Relaxed structures from a DFT study of atomic Si adsorbed on Si-terminated tetragonal MoSi2(112) precovered with 16.9 Si per nm²

They can include metastable forms and reference structures, such as a clean host or a free molecule. Learned potentials proposed many of the starting structures, and made any amorphous part.

A slab (Mo24Si82), relaxed in rev-vdW-DF2 with the first 48 atoms held:
106
Lattice="12.8556 0 0 -3.222 9.6417 0 0 0 25" pbc="T T F"
Si 3.178 3.18 6
Si 9.606 3.18 6
Si -0.039 6.394 6
Si 6.389 6.394 6
Si 3.172 9.608 6
Si 9.6 9.608 6
Si 5.609 2.397 6.673
Si 12.036 2.397 6.673
Si 2.392 5.611 6.673
Si 8.82 5.611 6.673
Si -0.825 8.825 6.673
Si 5.603 8.825 6.673
Mo 1.581 1.583 7.321
Mo 8.009 1.583 7.321
Mo 4.793 4.797 7.321
Mo 11.22 4.797 7.321
Mo 1.576 8.011 7.321
Mo 8.004 8.011 7.321
Si 3.982 0.769 7.968
Si 10.41 0.769 7.968
Si 0.765 3.983 7.968
Si 7.193 3.983 7.968
Si 3.977 7.197 7.968
Si 10.404 7.197 7.968
Si 3.196 3.199 8.641
Si 9.624 3.199 8.641
Si -0.02 6.413 8.641
Si 6.407 6.413 8.641
Si 3.191 9.627 8.641
Si 9.619 9.627 8.641
Mo 5.597 2.385 9.289
Mo 12.024 2.385 9.289
Mo 2.38 5.599 9.289
Mo 8.808 5.599 9.289
Mo -0.836 8.813 9.289
Mo 5.591 8.813 9.289
Si 1.57 1.571 9.937
Si 7.997 1.571 9.937
Si 4.781 4.785 9.937
Si 11.209 4.785 9.937
Si 1.564 7.999 9.937
Si 7.992 7.999 9.937
Si 4 0.787 10.609
Si 10.428 0.787 10.609
Si 0.784 4.001 10.609
Si 7.212 4.001 10.609
Si 3.995 7.215 10.609
Si 10.423 7.215 10.609
Mo 3.178 3.194 11.304
Mo 9.611 3.179 11.281
Mo -0.019 6.385 11.284
Mo 6.414 6.418 11.304
Mo 3.161 9.631 11.255
Mo 9.628 9.632 11.304
Si 5.583 2.419 11.889
Si 12.025 2.4 11.918
Si 2.361 5.583 11.937
Si -0.83 8.8 11.923
Si 5.601 8.812 11.914
Si 8.829 5.583 12.001
Si 1.608 8.008 12.37
Si 1.632 1.584 12.549
Si 8.018 8.071 12.514
Si 8.006 1.596 12.599
Si 4.787 4.841 12.612
Si 11.142 4.764 12.748
Mo 10.4 0.816 13.214
Mo 7.121 3.984 13.202
Mo -2.33 7.258 13.24
Mo 3.945 7.273 13.18
Mo 4.041 0.752 13.289
Mo 0.817 3.92 13.341
Si 6.423 0 13.758
Si 6.678 6.417 13.845
Si 9.442 3.136 13.878
Si 3.241 3.186 13.865
Si 0.01 6.335 13.863
Si 9.572 9.592 13.893
Si 5.911 2.197 14.643
Si 11.63 2.941 14.588
Si 2.898 5.443 14.608
Si -0.901 9.008 14.593
Si 5.374 9.252 14.622
Si 1.636 8.001 14.749
Si 8.7 7.332 14.995
Si 1.149 1.881 15.196
Si 6.01 4.638 15.476
Si 4.997 6.814 15.545
Si 7.762 9.588 15.593
Si -1.681 6.402 15.716
Si 3.504 1.45 15.854
Si 8.165 3.761 15.863
Si 0.411 4.909 15.93
Si 4.342 9.442 16.845
Si 6.829 2.055 16.885
Si 11.621 3.461 16.944
Si -1.095 8.435 16.887
Si 12.408 1.229 16.981
Si 4.697 3.286 16.987
Si 2.534 5.63 16.963
Si 2.35 8.131 16.984
Si 6.357 8.171 16.979
Si 9.748 5.038 17.054
Si 8.594 7.176 17.396
Si 0.714 9.624 17.875
Si -2.922 8.986 18.29

A slab (Mo24Si82), relaxed in rev-vdW-DF2 with the first 48 atoms held:
106
Lattice="12.8556 0 0 -3.222 9.6417 0 0 0 25" pbc="T T F"
Si 3.178 3.18 6
Si 9.606 3.18 6
Si -0.039 6.394 6
Si 6.389 6.394 6
Si 3.172 9.608 6
Si 9.6 9.608 6
Si 5.609 2.397 6.673
Si 12.036 2.397 6.673
Si 2.392 5.611 6.673
Si 8.82 5.611 6.673
Si -0.825 8.825 6.673
Si 5.603 8.825 6.673
Mo 1.581 1.583 7.321
Mo 8.009 1.583 7.321
Mo 4.793 4.797 7.321
Mo 11.22 4.797 7.321
Mo 1.576 8.011 7.321
Mo 8.004 8.011 7.321
Si 3.982 0.769 7.968
Si 10.41 0.769 7.968
Si 0.765 3.983 7.968
Si 7.193 3.983 7.968
Si 3.977 7.197 7.968
Si 10.404 7.197 7.968
Si 3.196 3.199 8.641
Si 9.624 3.199 8.641
Si -0.02 6.413 8.641
Si 6.407 6.413 8.641
Si 3.191 9.627 8.641
Si 9.619 9.627 8.641
Mo 5.597 2.385 9.289
Mo 12.024 2.385 9.289
Mo 2.38 5.599 9.289
Mo 8.808 5.599 9.289
Mo -0.836 8.813 9.289
Mo 5.591 8.813 9.289
Si 1.57 1.571 9.937
Si 7.997 1.571 9.937
Si 4.781 4.785 9.937
Si 11.209 4.785 9.937
Si 1.564 7.999 9.937
Si 7.992 7.999 9.937
Si 4 0.787 10.609
Si 10.428 0.787 10.609
Si 0.784 4.001 10.609
Si 7.212 4.001 10.609
Si 3.995 7.215 10.609
Si 10.423 7.215 10.609
Mo 3.175 3.196 11.287
Mo 9.606 3.178 11.289
Mo -0.01 6.385 11.306
Mo 6.414 6.418 11.321
Mo 3.158 9.627 11.268
Mo 9.625 9.635 11.299
Si 5.585 2.422 11.886
Si 12.022 2.401 11.91
Si 2.367 5.593 11.928
Si -0.828 8.801 11.918
Si 5.602 8.807 11.917
Si 8.834 5.582 12.003
Si 1.589 8.032 12.397
Si 1.625 1.592 12.53
Si 8.018 8.067 12.501
Si 8.001 1.59 12.6
Si 4.791 4.837 12.608
Si 11.152 4.763 12.734
Mo 10.395 0.816 13.219
Mo 7.12 3.975 13.219
Mo -2.325 7.252 13.229
Mo 3.954 7.263 13.202
Mo 4.033 0.79 13.269
Mo 0.815 3.915 13.351
Si 3.235 3.196 13.793
Si 3.191 9.627 13.763
Si 9.44 3.143 13.879
Si 0.038 6.34 13.878
Si 6.706 6.404 13.862
Si 9.521 9.572 13.871
Si 11.618 2.926 14.583
Si 2.94 5.402 14.613
Si -1.013 9.143 14.591
Si 5.376 9.278 14.611
Si 5.962 2.165 14.658
Si 1.787 7.826 14.79
Si 8.704 7.322 14.992
Si 1.143 1.898 15.218
Si 6.007 4.624 15.509
Si -1.728 6.304 15.648
Si 5.042 6.822 15.575
Si 7.788 9.594 15.597
Si 3.546 1.596 15.759
Si 8.161 3.76 15.881
Si 0.375 4.858 15.935
Si -1.307 8.321 16.83
Si 6.856 2.039 16.907
Si 0.84 9.122 16.902
Si 4.493 9.477 16.897
Si 12.435 1.181 17.002
Si 4.721 3.28 17.049
Si 11.617 3.402 16.951
Si 2.545 5.389 16.962
Si 2.777 7.84 17.034
Si 6.465 8.148 16.983
Si 9.755 5.002 17.078
Si 8.678 7.194 17.418
Si -2.891 9.008 18.453

A slab (Mo24Si82), relaxed in rev-vdW-DF2 with the first 48 atoms held:
106
Lattice="12.8556 0 0 -3.222 9.6417 0 0 0 25" pbc="T T F"
Si 3.178 3.18 6
Si 9.606 3.18 6
Si -0.039 6.394 6
Si 6.389 6.394 6
Si 3.172 9.608 6
Si 9.6 9.608 6
Si 5.609 2.397 6.673
Si 12.036 2.397 6.673
Si 2.392 5.611 6.673
Si 8.82 5.611 6.673
Si -0.825 8.825 6.673
Si 5.603 8.825 6.673
Mo 1.581 1.583 7.321
Mo 8.009 1.583 7.321
Mo 4.793 4.797 7.321
Mo 11.22 4.797 7.321
Mo 1.576 8.011 7.321
Mo 8.004 8.011 7.321
Si 3.982 0.769 7.968
Si 10.41 0.769 7.968
Si 0.765 3.983 7.968
Si 7.193 3.983 7.968
Si 3.977 7.197 7.968
Si 10.404 7.197 7.968
Si 3.196 3.199 8.641
Si 9.624 3.199 8.641
Si -0.02 6.413 8.641
Si 6.407 6.413 8.641
Si 3.191 9.627 8.641
Si 9.619 9.627 8.641
Mo 5.597 2.385 9.289
Mo 12.024 2.385 9.289
Mo 2.38 5.599 9.289
Mo 8.808 5.599 9.289
Mo -0.836 8.813 9.289
Mo 5.591 8.813 9.289
Si 1.57 1.571 9.937
Si 7.997 1.571 9.937
Si 4.781 4.785 9.937
Si 11.209 4.785 9.937
Si 1.564 7.999 9.937
Si 7.992 7.999 9.937
Si 4 0.787 10.609
Si 10.428 0.787 10.609
Si 0.784 4.001 10.609
Si 7.212 4.001 10.609
Si 3.995 7.215 10.609
Si 10.423 7.215 10.609
Mo 3.184 3.184 11.295
Mo 9.597 3.18 11.282
Mo -0.003 6.379 11.308
Mo 6.416 6.416 11.323
Mo 3.166 9.625 11.281
Mo 9.622 9.636 11.273
Si 5.573 2.408 11.9
Si 12.018 2.408 11.892
Si 2.386 5.604 11.904
Si -0.802 8.781 11.901
Si 5.587 8.824 11.922
Si 8.842 5.58 11.99
Si 1.611 1.597 12.513
Si 1.634 7.971 12.535
Si 8.012 8.083 12.463
Si 7.991 1.598 12.609
Si 4.79 4.823 12.644
Si 11.177 4.791 12.706
Mo 10.398 0.839 13.222
Mo -2.343 7.259 13.198
Mo 4.01 7.256 13.21
Mo 4.059 0.717 13.278
Mo 0.806 3.933 13.299
Mo 7.118 3.974 13.267
Si 3.222 3.144 13.849
Si 9.479 3.207 13.817
Si 6.804 6.405 13.828
Si 3.178 9.533 13.779
Si 9.457 9.541 13.804
Si 0.056 6.413 13.881
Si 2.821 5.375 14.493
Si -1.184 9.332 14.491
Si 6.008 2.087 14.623
Si 11.628 2.921 14.576
Si 5.429 9.406 14.694
Si 8.756 7.35 15.023
Si 1.065 8.395 15.149
Si 1.199 2.118 15.201
Si 6.009 4.654 15.527
Si 11.097 0.05 15.617
Si 5.379 6.943 15.627
Si -1.674 6.463 15.656
Si 3.534 1.646 15.81
Si 8.247 3.808 15.848
Si 0.399 4.851 15.849
Si 3.143 7.593 16.024
Si -0.895 8.506 16.666
Si 6.995 2.027 16.814
Si 4.192 3.751 16.806
Si 11.638 3.45 16.928
Si 2.442 5.48 16.928
Si 4.504 9.44 16.939
Si -0.268 1.269 16.967
Si 9.824 5.098 17.049
Si 6.62 8.31 17.104
Si 8.897 7.334 17.457
Si 6.272 3.936 18.019
Si -2.514 9.134 18.357

A slab (Mo24Si82), relaxed in rev-vdW-DF2 with the first 48 atoms held:
106
Lattice="12.8556 0 0 -3.222 9.6417 0 0 0 25" pbc="T T F"
Si 3.178 3.18 6
Si 9.606 3.18 6
Si -0.039 6.394 6
Si 6.389 6.394 6
Si 3.172 9.608 6
Si 9.6 9.608 6
Si 5.609 2.397 6.673
Si 12.036 2.397 6.673
Si 2.392 5.611 6.673
Si 8.82 5.611 6.673
Si -0.825 8.825 6.673
Si 5.603 8.825 6.673
Mo 1.581 1.583 7.321
Mo 8.009 1.583 7.321
Mo 4.793 4.797 7.321
Mo 11.22 4.797 7.321
Mo 1.576 8.011 7.321
Mo 8.004 8.011 7.321
Si 3.982 0.769 7.968
Si 10.41 0.769 7.968
Si 0.765 3.983 7.968
Si 7.193 3.983 7.968
Si 3.977 7.197 7.968
Si 10.404 7.197 7.968
Si 3.196 3.199 8.641
Si 9.624 3.199 8.641
Si -0.02 6.413 8.641
Si 6.407 6.413 8.641
Si 3.191 9.627 8.641
Si 9.619 9.627 8.641
Mo 5.597 2.385 9.289
Mo 12.024 2.385 9.289
Mo 2.38 5.599 9.289
Mo 8.808 5.599 9.289
Mo -0.836 8.813 9.289
Mo 5.591 8.813 9.289
Si 1.57 1.571 9.937
Si 7.997 1.571 9.937
Si 4.781 4.785 9.937
Si 11.209 4.785 9.937
Si 1.564 7.999 9.937
Si 7.992 7.999 9.937
Si 4 0.787 10.609
Si 10.428 0.787 10.609
Si 0.784 4.001 10.609
Si 7.212 4.001 10.609
Si 3.995 7.215 10.609
Si 10.423 7.215 10.609
Mo 9.616 9.628 11.249
Mo 3.186 3.192 11.299
Mo 9.598 3.178 11.281
Mo 0 6.391 11.314
Mo 6.399 6.428 11.317
Mo 3.17 9.605 11.269
Si 5.578 2.404 11.88
Si 12.026 2.421 11.889
Si 2.382 5.607 11.921
Si -0.817 8.785 11.912
Si 5.602 8.826 11.9
Si 8.838 5.582 11.996
Si 1.62 7.978 12.549
Si 8.016 8.066 12.47
Si 1.576 1.605 12.561
Si 7.995 1.587 12.608
Si 4.793 4.813 12.619
Si 11.171 4.784 12.74
Mo 10.415 0.86 13.198
Mo 7.128 3.979 13.196
Mo -2.368 7.243 13.183
Mo 4.052 0.748 13.3
Mo 0.81 3.967 13.284
Mo 4.058 7.26 13.298
Si 9.497 3.212 13.845
Si 3.152 9.511 13.774
Si 9.461 9.566 13.777
Si 3.217 3.155 13.865
Si 0.036 6.414 13.919
Si 6.662 6.418 13.856
Si 2.862 5.378 14.489
Si -1.246 9.415 14.469
Si 6.084 2.092 14.55
Si 11.666 2.89 14.557
Si 5.438 9.413 14.6
Si 8.705 7.339 14.981
Si 0.955 8.5 15.13
Si 1.236 2.585 15.51
Si 6.122 4.552 15.464
Si 11.095 0.058 15.582
Si -1.751 6.556 15.657
Si 3.449 1.629 15.787
Si 8.312 3.851 15.845
Si 5.295 6.762 15.838
Si 3.059 7.802 15.867
Si 0.401 4.856 15.983
Si -0.952 8.62 16.648
Si 7.018 2.064 16.762
Si 2.428 5.711 16.808
Si 4.518 9.482 16.83
Si -0.289 1.299 16.946
Si 11.56 3.469 16.939
Si 4.911 3.107 16.982
Si 9.817 5.157 17.078
Si 6.592 8.317 17.06
Si 8.879 7.399 17.429
Si 4.524 5.351 17.81
Si -2.551 9.194 18.376
